Relaxed structures from a DFT study of the aqueous cleavage of the Si-Cl bond of Si(OSiH3)3-Cl (a cluster model of SiO2 with leftover Cl) by HF; 3 further explicit waters

They can include metastable forms and fragments. Learned potentials proposed many of the starting structures.

The reactants' complex (1 Cl, 1 F, 16 H, 6 O and 4 Si atoms, singlet), relaxed in B3LYP-D4 in a continuum of water:
28
pbc="F F F"
Si -0.274 2.817 1.313
O 0.118 1.204 1.227
Si 1.228 0.102 0.851
O 0.661 -1.345 1.227
Si 0.746 -2.998 1.244
O 1.611 0.181 -0.726
Si 2.862 0.579 -1.761
Cl 2.95 0.48 1.931
F -1.782 -2.322 -0.68
O -2.476 1.354 -1.047
O -0.883 -0.553 -2.053
O -2.603 -0.34 1.139
H -0.088 3.44 -0.015
H -1.683 2.902 1.747
H 0.613 3.465 2.306
H -0.521 -3.516 1.799
H 0.978 -3.5 -0.128
H 1.877 -3.391 2.117
H 3.274 1.977 -1.506
H 2.33 0.425 -3.13
H 3.995 -0.342 -1.526
H -1.371 -1.597 -1.278
H -3.336 1.453 -1.484
H -2.654 0.823 -0.233
H 0.013 -0.325 -1.741
H -1.455 0.222 -1.788
H -2.352 -1.138 0.631
H -1.777 -0.058 1.563

The products' complex (1 Cl, 1 F, 16 H, 6 O and 4 Si atoms, singlet), relaxed in B3LYP-D4 in a continuum of water:
28
pbc="F F F"
Si -0.833 2.232 -0.848
O -1.501 0.722 -0.812
Si -1.511 -0.845 -1.145
O -1.05 -1.731 0.133
Si -0.009 -2.975 0.531
O -0.757 -1.255 -2.496
Si 0.484 -1.251 -3.587
Cl 1.866 -0.092 -0.549
F -3.061 -1.218 -1.379
O -1.245 -0.128 2.536
O 1.603 2.993 2.747
O 1.229 0.49 2.246
H -1.964 3.185 -0.957
H -0.099 2.495 0.405
H 0.049 2.383 -2.024
H -0.85 -4.109 0.983
H 0.78 -3.378 -0.65
H 0.857 -2.53 1.64
H -0.086 -1.748 -4.863
H 1.558 -2.165 -3.146
H 0.998 0.12 -3.782
H 1.171 3.53 2.062
H -1.406 -0.677 1.744
H 1.385 1.485 2.424
H 2.541 3.244 2.706
H -1.834 0.638 2.438
H 1.453 0.299 1.26
H 0.232 0.285 2.382

An intermediate (1 Cl, 1 F, 16 H, 6 O and 4 Si atoms, singlet), relaxed in B3LYP-D4 in a continuum of water:
28
pbc="F F F"
Si -0.01 1.705 -2.188
O -0.292 0.223 -1.49
Si -1.135 -0.23 -0.133
O -2.755 0.01 -0.057
Si -3.769 1.172 0.533
O -0.335 -1.011 1.06
Si 0.157 -2.488 1.593
Cl -1.549 -2.304 -1.199
F -0.809 1.306 0.621
O 2.021 -1.297 -1.659
O 1.752 1.518 1.463
O 3.104 -0.301 0.38
H 0.408 1.437 -3.583
H -1.248 2.517 -2.177
H 1.074 2.423 -1.48
H -3.568 1.359 1.99
H -5.151 0.699 0.285
H -3.56 2.462 -0.166
H -0.997 -3.36 1.91
H 0.921 -2.234 2.84
H 1.048 -3.156 0.618
H 0.802 1.471 1.212
H 1.117 -0.915 -1.717
H 1.896 -2.252 -1.534
H 2.514 0.456 0.816
H 1.772 1.405 2.427
H 3.95 0.094 0.105
H 2.642 -0.711 -0.47
